Relaxed structures from a DFT study of an O vacancy holding one H in amorphous In-Sn oxide (In:Sn = 9:1)

They can include metastable forms and reference structures, such as a clean host or a free molecule. Learned potentials proposed many of the starting structures, and made any amorphous part.

A periodic cell (HIn54O92Sn6, charge +1), relaxed in r2SCAN:
153
Lattice="12.5471 0 0 0 12.5471 0 0 0 12.5471" pbc="T T T"
Sn 10.75 5.11 0.107
In 4.898 4.652 0.164
O 11.589 0.127 0.474
In 3.766 1.654 0.539
O 1.945 11.272 0.639
O 11.841 6.755 0.728
O 1.581 1.76 0.757
O 12.278 3.88 0.899
O 7.026 4.803 1.101
O 7.859 1.766 1.255
In 5.052 11.289 1.325
O 9.33 7.905 1.446
O 9.382 11.234 1.407
O 6.427 7.952 1.505
O 3.684 9.509 1.506
Sn 1.485 9.413 1.593
In 8.005 9.512 1.58
In 12.086 1.98 1.703
O 4.784 3.129 1.679
In 0.924 5.757 1.656
O 4.277 5.908 1.749
O 9.743 5.121 1.871
O 11.966 9.767 2.008
In 7.952 6.378 2.092
O 4.03 0.301 2.276
O 1.847 7.594 2.323
Sn 11.218 11.629 2.288
O 6.782 11.157 2.38
In 6.86 3.21 2.493
In 11.083 7.62 2.511
In 8.208 0.258 2.598
In 4.555 7.84 2.593
O 10.301 0.838 2.836
In 2.145 12.277 2.831
O 0.228 0.324 2.94
H 12.04 5.766 3.055
In 3.866 4.495 3.256
O 1.734 10.31 3.373
O 1.794 5.074 3.473
O 11.981 2.956 3.55
O 6.63 1.484 3.749
O 8.451 9.493 3.696
In 10.41 4.463 3.752
O 3.04 2.633 3.987
O 8.358 3.789 3.991
O 7.225 6.582 4.132
O 10.026 6.7 4.205
O 12.437 8 4.205
In 4.599 1.153 4.281
O 5.605 4.114 4.355
O 3.844 6.793 4.359
In 1.798 7 4.435
O 5.006 9.212 4.368
In 6.743 10.539 4.497
O 11.321 11.435 4.571
In 11.548 1.178 4.695
O 8.369 12.248 4.657
In 1.201 3.577 4.848
In 0.229 9.954 4.784
O 2.833 12.376 4.823
In 8.572 7.985 5.117
Sn 7.255 4.947 5.365
O 5.451 11.87 5.404
In 7.949 1.684 5.466
O 11.723 4.643 5.528
O 9.984 2.06 5.715
In 3.735 10.56 5.678
In 9.575 10.934 5.716
In 11.463 6.759 5.761
O 0.622 1.878 5.943
In 4.866 7.509 6.028
O 10.512 8.971 5.98
O 1.829 9.669 6.06
O 2.724 4.482 6.154
O 7.812 9.937 6.245
O 4.524 1.652 6.357
O 9.032 5.041 6.4
O 0.949 6.835 6.392
O 6.944 3.261 6.516
In 4.66 3.731 6.454
In 2.446 0.945 6.6
O 5.694 5.692 6.7
In 10.586 3.633 7.005
O 7.784 7.42 6.961
O 5.06 9.344 7.131
O 7.536 0.882 7.418
O 3.551 11.829 7.507
In 5.594 12.516 7.476
O 3.308 7.388 7.566
In 1.327 8.473 7.697
O 10.885 6.863 7.793
O 9.931 11.247 7.83
In 2.194 5.506 7.874
O 0.904 0.131 8.059
In 10.345 8.944 8.076
In 7.087 9.121 8.064
In 8.781 6.092 8.23
O 11.102 2.039 8.306
O 2.58 2.341 8.255
O 0.395 4.449 8.318
O 12.192 9.685 8.485
In 0.584 2.315 8.603
In 6.962 2.807 8.617
O 5.048 3.651 8.607
O 6.851 11.102 8.84
In 11.726 11.866 8.805
O 10.211 4.585 8.981
In 4.117 8.802 9.012
In 8.539 12.499 9.039
O 7.431 4.928 9.313
In 5.428 5.714 9.267
O 1.026 6.943 9.336
O 8.829 8.287 9.317
In 2.374 11.654 9.272
O 5.572 0.967 9.44
Sn 11.83 5.84 9.368
O 5.978 7.868 9.418
O 2.1 9.459 9.363
O 3.367 5.499 9.661
In 3.935 2.257 9.843
O 8.358 2 9.906
O 4.12 10.718 10.078
O 10.386 0.205 10.173
In 10.432 2.605 10.224
O 11.277 7.57 10.41
O 0.472 11.356 10.486
In 0.07 9.252 10.617
O 0.117 2.101 10.737
In 5.873 11.659 10.687
O 2.758 0.599 10.774
In 2.328 6.742 11.035
O 12.09 4.861 11.079
O 3.942 8.036 11.162
Sn 9.55 8.171 11.302
O 7.919 12.191 11.259
O 6.204 3.272 11.41
O 5.917 5.988 11.417
O 10.657 9.867 11.403
In 7.757 4.709 11.493
O 3.413 3.211 11.656
O 9.223 6.224 11.7
In 6.037 8.06 11.802
In 0.939 0.273 11.881
In 7.225 1.561 11.868
In 1.211 3.549 11.851
O 9.609 3.561 11.883
In 3.293 9.9 11.865
In 9.902 11.718 11.925
O 7.906 9.061 11.951
O 1.443 8.717 12.151
O 5.498 10.156 12.188
O 5.36 0.4 12.41
O 2.071 5.361 12.521

A periodic cell (HIn54O92Sn6, charge +1), relaxed in HSE06:
153
Lattice="12.5471 0 0 0 12.5471 0 0 0 12.5471" pbc="T T T"
Sn 10.756 5.113 0.111
In 4.944 4.647 0.185
O 11.59 0.13 0.463
In 3.768 1.664 0.548
O 1.954 11.263 0.627
O 1.587 1.758 0.734
O 11.836 6.742 0.743
O 12.283 3.873 0.892
O 7.042 4.796 1.127
O 7.838 1.734 1.271
In 5.066 11.294 1.32
O 9.39 11.227 1.403
O 6.417 7.954 1.52
O 3.687 9.506 1.5
In 0.934 5.76 1.635
O 9.315 7.889 1.567
Sn 1.481 9.42 1.575
In 8.016 9.497 1.614
In 12.113 1.977 1.7
O 4.799 3.125 1.675
O 4.275 5.901 1.749
O 9.764 5.109 1.877
O 11.982 9.784 2.003
In 7.958 6.362 2.112
O 4.024 0.292 2.269
O 1.816 7.602 2.305
Sn 11.23 11.632 2.266
O 6.783 11.149 2.386
In 6.87 3.191 2.503
In 11.095 7.58 2.534
In 8.217 0.237 2.609
In 4.551 7.847 2.59
O 10.312 0.817 2.83
In 2.155 12.261 2.841
O 0.242 0.317 2.917
H 12.068 5.783 3.073
In 3.876 4.488 3.245
O 1.741 10.304 3.355
O 11.975 2.951 3.54
O 1.801 5.065 3.456
O 8.422 9.501 3.732
O 6.625 1.484 3.77
In 10.411 4.455 3.755
O 3.055 2.64 3.969
O 8.358 3.788 3.991
O 7.258 6.565 4.141
O 10.045 6.675 4.243
O 12.431 8.014 4.212
In 4.595 1.154 4.29
O 5.603 4.119 4.35
O 3.816 6.831 4.347
In 1.774 6.988 4.4
O 4.994 9.224 4.384
In 6.728 10.535 4.52
O 11.327 11.431 4.564
In 11.541 1.175 4.676
O 8.372 12.25 4.66
In 1.223 3.559 4.83
In 0.24 9.965 4.758
O 2.847 12.378 4.823
In 8.585 7.977 5.117
Sn 7.247 4.933 5.357
O 5.449 11.871 5.424
In 7.946 1.673 5.479
O 11.72 4.627 5.532
O 9.982 2.042 5.714
In 3.734 10.566 5.693
In 9.569 10.926 5.705
In 11.479 6.742 5.77
O 0.638 1.854 5.889
In 4.828 7.507 6.028
O 10.489 8.972 5.973
O 1.808 9.712 6.068
O 2.728 4.471 6.164
O 7.803 9.953 6.261
O 4.503 1.662 6.354
O 9.008 5.002 6.409
O 0.957 6.849 6.374
O 6.929 3.255 6.515
In 4.665 3.736 6.462
In 2.433 0.938 6.605
O 5.7 5.704 6.663
In 10.576 3.623 6.99
O 7.835 7.438 6.975
O 5.05 9.329 7.136
O 7.52 0.887 7.428
O 3.545 11.839 7.51
In 5.581 12.533 7.48
O 3.29 7.404 7.558
In 1.325 8.486 7.683
O 10.891 6.863 7.79
O 9.936 11.256 7.814
In 2.195 5.524 7.862
In 10.338 8.941 8.049
O 0.885 0.139 8.072
In 7.075 9.123 8.056
In 8.788 6.073 8.208
O 11.116 2.078 8.311
O 2.568 2.325 8.258
O 0.427 4.461 8.352
O 12.177 9.671 8.493
In 0.588 2.322 8.635
In 6.957 2.812 8.619
O 5.055 3.658 8.617
O 6.841 11.107 8.846
In 11.721 11.846 8.806
O 10.223 4.601 8.964
In 4.112 8.803 9.014
In 8.531 12.495 9.032
O 7.437 4.944 9.321
In 5.441 5.719 9.302
O 1.026 6.954 9.338
O 8.833 8.324 9.308
O 2.105 9.468 9.332
In 2.364 11.65 9.266
O 5.554 0.971 9.44
Sn 11.839 5.844 9.37
O 5.967 7.87 9.412
O 3.384 5.534 9.633
In 3.918 2.249 9.837
O 8.355 2.003 9.892
O 4.106 10.717 10.091
O 10.373 0.19 10.157
In 10.417 2.623 10.21
O 11.274 7.567 10.405
O 0.464 11.347 10.485
In 0.059 9.249 10.615
O 2.733 0.597 10.745
O 0.113 2.113 10.742
In 5.859 11.666 10.679
In 2.34 6.744 11.016
O 12.075 4.867 11.08
O 3.944 8.04 11.165
Sn 9.541 8.176 11.249
O 7.912 12.203 11.256
O 6.245 3.286 11.439
O 5.93 5.999 11.439
O 10.642 9.861 11.397
In 7.777 4.727 11.498
O 3.424 3.205 11.653
O 9.228 6.248 11.733
In 6.034 8.069 11.83
In 0.942 0.265 11.872
In 7.218 1.557 11.879
In 1.207 3.548 11.851
O 9.614 3.583 11.865
In 3.296 9.897 11.87
In 9.898 11.712 11.916
O 7.921 9.014 11.994
O 1.441 8.732 12.137
O 5.5 10.165 12.184
O 5.346 0.404 12.402
O 2.044 5.368 12.487
